Crystal record: Ti3FeTe6 (R-3)

Ti3FeTe6 was built from Ti3VTe6 (R-3; itself a constructed crystal) by replacing V by Fe.

How was it computed?
r2SCAN: meta-GGA DFT (our DFT code), gave the structure
HISS: hybrid DFT (our DFT code), relaxed for itself
PBEsol: plane-wave DFT (our DFT code), relaxed for itself

Computing times, on virtual CPUs of a shared AMD EPYC server
Method | k-points | One run
r2SCAN (our DFT code) | 6×6×6 | 90 s on 1 CPU
r2SCAN (VASP) | 6×6×6 | not given
PBEsol (our DFT code) | 6×6×6 | 48 s on 1 CPU
r2SCAN+rVV10 (our DFT code) | 6×6×6 | 92 s on 2 CPUs
v2-sregTM (VASP) | 6×6×6 | not given
HISS (our DFT code) | 6×6×6 | 1.8 min on 8 CPUs
One run is the wall time to compute the 10-atom cell from scratch, at fixed geometry with those k-points, plus any analysis of its bands, orbitals and charges, which differs between methods.

The properties listed below are for a state with no moment on Fe. HISS tends to make a metal's bands too wide and its moments too large, so a GGA is often nearer to measurement. HISS is a doubly range-separated hybrid on PBE, with exact exchange only at middle range. The density of states is a broadened average over interpolated bands, and can be 20% or more from the value at the Fermi level itself.

Where are the atoms?
data_Ti3FeTe6
_symmetry_space_group_name_H-M 'R-3'
_symmetry_Int_Tables_number 148
_cell_length_a 6.598
_cell_length_b 6.598
_cell_length_c 18.815
_cell_angle_alpha 90
_cell_angle_beta 90
_cell_angle_gamma 120
loop_
_atom_site_label
_atom_site_fract_x
_atom_site_fract_y
_atom_site_fract_z
Ti1 0 0 0
Ti2 0 0 0.3338
Fe1 0 0 0.5
Te1 0.0009 0.3337 0.0898

What does the calculation predict?
Formation energy (eV/atom): r2SCAN gives −0.604, PBEsol gives −0.612
Volume per atom (Å³): r2SCAN gives 23.65, HISS gives 23.77, PBEsol gives 22.07
Density of states at E_F (states/eV per atom): r2SCAN gives 0.65, HISS gives 0.50, PBEsol gives 0.66
Highest phonon at Γ (cm⁻¹): PBEsol gives 275

It has no band gap in r2SCAN, and the states at the Fermi level are mainly Ti d and Fe d. It has none in HISS either. The hybrid HSE06 in our DFT code has no result, as its electronic state failed the program's own checks.

What is known of its stability?
At 0 K, PBEsol finds no imaginary vibration at the zone centre.